Relaxed structures from a DFT study of these cases:
- solid Al(C9H21Si2)3 (C9H21Si2 has SMILES C[Si](C)(C)C=C[CH-][Si](C)(C)C); molecular crystal, 2 formula units per primitive cell
- gaseous Al(C9H21Si2)3 (C9H21Si2 has SMILES C[Si](C)(C)C=C[CH-][Si](C)(C)C); 2 formula units per primitive cell

They can include metastable forms, forms that only their symmetry keeps from distorting, and reference structures, such as a clean host or a free molecule. Many lattices were held, and may come from another functional.

The crystal (Al(C9H21Si2)3), relaxed in rev-vdW-DF2 with the lattice free:
{"group": "P-1", "cell": {"a": 10.236, "b": 12.555, "c": 15.534, "alpha": 76.79, "beta": 86.98, "gamma": 82.54}, "sites": [["Al", "2i", 0.3987, 0.7555, 0.7402], ["C", "2i", 0.0219, 0.1243, 0.7843], ["C", "2i", 0.0892, 0.7379, 0.897], ["C", "2i", 0.1106, 0.9074, 0.6227], ["C", "2i", 0.113, 0.5853, 0.7659], ["C", "2i", 0.1323, 0.4546, 0.4094], ["C", "2i", 0.1561, 0.774, 0.4777], ["C", "2i", 0.1668, 0.6083, 0.1741], ["C", "2i", 0.1759, 0.0423, 0.9557], ["C", "2i", 0.1793, 0.4871, 0.959], ["C", "2i", 0.2179, 0.2329, 0.535], ["C", "2i", 0.2227, 0.2634, 0.8289], ["C", "2i", 0.2426, 0.2443, 0.258], ["C", "2i", 0.2707, 0.4506, 0.5788], ["C", "2i", 0.2761, 0.0138, 0.2141], ["C", "2i", 0.3147, 0.0458, 0.7741], ["C", "2i", 0.3276, 0.9555, 0.4803], ["C", "2i", 0.3513, 0.7728, 0.0774], ["C", "2i", 0.3572, 0.212, 0.0778], ["C", "2i", 0.3622, 0.7364, 0.6212], ["C", "2i", 0.365, 0.6359, 0.8435], ["C", "2i", 0.3844, 0.9461, 0.8043], ["C", "2i", 0.3942, 0.6665, 0.2716], ["C", "2i", 0.43, 0.3674, 0.4322], ["C", "2i", 0.4467, 0.5368, 0.8228], ["C", "2i", 0.4486, 0.5231, 0.1321], ["C", "2i", 0.4809, 0.8849, 0.7523], ["C", "2i", 0.4969, 0.7263, 0.5797], ["H", "2i", 0.0068, 0.0423, 0.7751], ["H", "2i", 0.0128, 0.5625, 0.7822], ["H", "2i", 0.0146, 0.2761, 0.0876], ["H", "2i", 0.0159, 0.1813, 0.7186], ["H", "2i", 0.0354, 0.4561, 0.4441], ["H", "2i", 0.0403, 0.9693, 0.5808], ["H", "2i", 0.0528, 0.8459, 0.6647], ["H", "2i", 0.0607, 0.8483, 0.1743], ["H", "2i", 0.0826, 0.4562, 0.9636], ["H", "2i", 0.0897, 0.8122, 0.8428], ["H", "2i", 0.0903, 0.8343, 0.4311], ["H", "2i", 0.0965, 0.7116, 0.5163], ["H", "2i", 0.1046, 0.6581, 0.2141], ["H", "2i", 0.1048, 0.0895, 0.9931], ["H", "2i", 0.106, 0.6571, 0.7095], ["H", "2i", 0.1217, 0.6239, 0.1087], ["H", "2i", 0.1252, 0.4162, 0.353], ["H", "2i", 0.1289, 0.7565, 0.9558], ["H", "2i", 0.1322, 0.2371, 0.5807], ["H", "2i", 0.1406, 0.258, 0.2346], ["H", "2i", 0.1422, 0.9609, 0.9619], ["H", "2i", 0.1427, 0.3107, 0.8598], ["H", "2i", 0.1507, 0.5407, 0.3829], ["H", "2i", 0.1556, 0.9502, 0.6662], ["H", "2i", 0.1631, 0.521, 0.2061], ["H", "2i", 0.1712, 0.5159, 0.7439], ["H", "2i", 0.1744, 0.4583, 0.6137], ["H", "2i", 0.1865, 0.025, 0.1751], ["H", "2i", 0.1907, 0.1929, 0.4834], ["H", "2i", 0.1987, 0.5029, 0.0238], ["H", "2i", 0.2302, 0.7323, 0.4384], ["H", "2i", 0.2326, 0.3069, 0.7591], ["H", "2i", 0.2393, 0.2115, 0.3302], ["H", "2i", 0.2499, 0.9796, 0.2838], ["H", "2i", 0.2547, 0.4209, 0.9467], ["H", "2i", 0.2561, 0.0181, 0.44], ["H", "2i", 0.2572, 0.2305, 0.0509], ["H", "2i", 0.2718, 0.0295, 0.988], ["H", "2i", 0.273, 0.8372, 0.0894], ["H", "2i", 0.2796, 0.3254, 0.2457], ["H", "2i", 0.2965, 0.5345, 0.5513], ["H", "2i", 0.2992, 0.1789, 0.5723], ["H", "2i", 0.3151, 0.2649, 0.8618], ["H", "2i", 0.3229, 0.6559, 0.6339], ["H", "2i", 0.3302, 0.7379, 0.2869], ["H", "2i", 0.3334, 0.0859, 0.7044], ["H", "2i", 0.3398, 0.7612, 0.0101], ["H", "2i", 0.3455, 0.4079, 0.6275], ["H", "2i", 0.3475, 0.9517, 0.1913], ["H", "2i", 0.3688, 0.9042, 0.874], ["H", "2i", 0.381, 0.9978, 0.5198], ["H", "2i", 0.3861, 0.5954, 0.3273], ["H", "2i", 0.399, 0.922, 0.4346], ["H", "2i", 0.4015, 0.2899, 0.0637], ["H", "2i", 0.4021, 0.655, 0.9034], ["H", "2i", 0.4149, 0.1558, 0.041], ["H", "2i", 0.4173, 0.5111, 0.764], ["H", "2i", 0.4217, 0.4967, 0.073], ["H", "2i", 0.4467, 0.8043, 0.0788], ["H", "2i", 0.4598, 0.1958, 0.442], ["H", "2i", 0.4758, 0.4441, 0.4106], ["H", "2i", 0.4917, 0.9354, 0.6841], ["H", "2i", 0.4965, 0.6865, 0.2671], ["Si", "2i", 0.1858, 0.1183, 0.8366], ["Si", "2i", 0.1859, 0.6127, 0.8662], ["Si", "2i", 0.2392, 0.8431, 0.5518], ["Si", "2i", 0.2641, 0.3754, 0.4875], ["Si", "2i", 0.3427, 0.6413, 0.164], ["Si", "2i", 0.3486, 0.1472, 0.1994]]}

A free molecule (1 Al, 27 C, 63 H and 6 Si atoms), relaxed in rev-vdW-DF2:
97
pbc="F F F"
H 1.072 -2.519 0.496
H -0.802 2.238 2.323
H -0.129 0.467 -2.798
H 2.911 -0.748 2.199
H -2.841 3.043 0.174
H 0.802 -2.455 -2.722
H 2.839 -3.003 -1.446
H 2.66 -4.346 -0.287
H 4.182 -4.143 -1.181
H 4.892 -0.684 -0.833
H 6.188 -1.839 -0.436
H 5.693 -0.613 0.755
H 5.745 -4.109 1.572
H 4.189 -4.286 2.424
H 5.273 -2.934 2.822
H -3.268 3.389 5.103
H -1.725 3.747 4.296
H -2.316 2.068 4.395
H -4.865 1.217 2.793
H -5.64 2.353 1.665
H -5.807 2.593 3.42
H -4.759 5.453 3.263
H -4.599 5.322 1.496
H -3.203 5.823 2.477
H 0.476 0.903 -5.384
H 2.178 1.145 -5.843
H 1.631 1.589 -4.214
H 1.976 -3.137 -5.549
H 2.45 -1.859 -6.693
H 0.733 -2.093 -6.275
H 3.897 -0.206 -3.038
H 4.422 -0.673 -4.676
H 4.02 -1.926 -3.478
H -2.32 -2.961 0.641
H -2.428 -4.107 1.994
H -0.944 -4.023 1.023
H -2.079 -0.361 4.105
H -2.981 -0.504 2.578
H -3.221 -1.704 3.87
H 0.647 -3.627 3.699
H -0.887 -3.719 4.601
H 0.195 -2.322 4.817
H 2.452 4.957 -0.067
H 0.755 5.068 0.467
H 1.133 4.619 -1.213
H 3.627 2.138 -0.824
H 2.237 1.761 -1.87
H 2.679 0.66 -0.541
H 2.117 1.493 2.452
H 1.507 3.131 2.8
H 3.15 2.908 2.159
H -3.63 0.434 0.339
H -3.948 -1.322 0.273
H -4.992 -0.191 -0.611
H -4.507 -1.692 -3.332
H -3.517 -2.863 -2.428
H -2.832 -2.027 -3.84
H -2.373 1.073 -3.729
H -2.538 1.952 -2.188
H -3.983 1.355 -3.03
H 0.534 -0.273 2.57
H -0.696 2.307 -0.774
H -1.009 -2.004 -1.149
C 1.339 -1.734 1.222
C -1.199 2.395 1.308
C -0.099 -0.582 -2.462
C 2.655 -1.528 1.463
C -2.457 2.886 1.196
C 0.789 -1.407 -3.062
Al -0.426 0.026 0.238
C 3.365 -3.597 -0.681
C 5.32 -1.298 -0.025
C 4.891 -3.554 1.995
C -2.626 3.115 4.25
C -5.108 2.279 2.627
C -4.076 5.153 2.451
C 1.513 0.843 -5.017
C 1.758 -2.106 -5.871
C 3.735 -0.93 -3.853
C -1.751 -3.416 1.466
C -2.466 -1.08 3.363
C -0.202 -3.034 4.076
C 1.455 4.498 -0.166
C 2.606 1.722 -0.831
C 2.114 2.536 2.099
C -3.948 -0.393 -0.32
C -3.49 -1.901 -2.965
C -2.936 1.115 -2.783
C 0.179 -1.002 1.814
C -0.28 1.996 0.206
C -1.063 -0.92 -1.376
Si 4.048 -2.494 0.683
Si -3.555 3.35 2.629
Si 1.941 -0.898 -4.436
Si -1.069 -2.134 2.668
Si 1.478 2.682 0.332
Si -2.856 -0.522 -1.853

A free molecule (1 Al, 27 C, 63 H and 6 Si atoms), relaxed in rev-vdW-DF2:
97
pbc="F F F"
H -0.82 3.072 1.049
H 3.338 -0.579 -1.013
H 0.216 -2.252 1.449
H -2.38 0.433 0.757
H 1.94 1.953 -2.043
H -2.822 -2.493 1.082
H -0.323 0.717 4.213
H -1.355 -0.651 3.734
H -1.762 0.311 5.183
H -1.159 3.624 3.516
H -2.486 3.407 4.673
H -2.835 3.963 3.018
H -4.884 1.6 2.628
H -4.565 1.034 4.287
H -4.35 -0.075 2.914
H 4.864 -1.136 -4.572
H 3.494 -1.714 -3.593
H 4.977 -1.127 -2.8
H 5.674 1.916 -2.842
H 4.613 3.074 -3.677
H 5.593 1.929 -4.623
H 3.088 0.996 -6.078
H 2.013 2.044 -5.125
H 1.695 0.297 -5.217
H 0.672 -3.936 3.274
H -0.097 -4.216 4.85
H 0.122 -2.554 4.255
H -2.182 -6.134 3.525
H -1.381 -5.853 1.957
H -3.128 -5.57 2.127
H -3 -2.125 4.709
H -3.219 -3.824 5.195
H -4.154 -3.16 3.837
H -0.665 2.974 -3.969
H -2.026 2.105 -4.715
H -0.656 1.196 -4.033
H -3.726 3.574 -1.02
H -2.601 4.484 -2.056
H -4.001 3.652 -2.777
H -2.83 -0.402 -2.43
H -4.149 0.691 -2.898
H -3.805 0.413 -1.178
H 5.011 1.776 0.41
H 4.797 0.91 1.952
H 4.991 2.68 1.944
H 2.074 1.17 3.524
H 0.838 2.306 2.936
H 2.383 2.922 3.567
H 1.273 3.895 0.267
H 2.789 3.67 -0.646
H 2.81 4.486 0.933
H 0.601 -2.374 -4.057
H 0.863 -0.831 -3.205
H -0.785 -1.327 -3.677
H -0.864 -4.747 -2.592
H -2.213 -3.628 -2.282
H -1.459 -4.504 -0.928
H 1.473 -3.927 -0.173
H 2.355 -2.528 -0.833
H 2.047 -3.949 -1.855
H -0.118 2.804 -1.192
H 2.183 -0.33 1.016
H -1.792 -1.247 -0.676
C -1.236 2.196 0.527
C 2.684 0.304 -0.966
C -0.768 -2.113 0.971
C -1.956 1.308 1.275
C 2.596 1.068 -2.083
C -1.852 -2.629 1.591
Al 0.095 0.393 -0.244
C -1.364 0.366 4.155
C -2.203 3.286 3.614
C -4.222 0.97 3.242
C 4.292 -0.956 -3.647
C 4.997 2.041 -3.702
C 2.493 1.053 -5.152
C -0.125 -3.582 3.949
C -2.158 -5.476 2.641
C -3.168 -3.144 4.329
C -1.301 2.077 -3.885
C -3.223 3.576 -2.001
C -3.337 0.539 -2.168
C 4.539 1.832 1.404
C 1.92 2.115 2.976
C 2.345 3.664 0.363
C 0.183 -1.693 -3.296
C -1.253 -3.997 -1.884
C 1.614 -3.306 -1.072
C -0.837 2.021 -0.897
C 1.984 0.527 0.342
C -0.747 -1.405 -0.341
Si -2.421 1.494 3.081
Si 3.587 0.79 -3.64
Si -1.818 -3.684 3.127
Si -2.176 2.023 -2.22
Si 2.671 2.035 1.252
Si -0.029 -2.585 -1.649
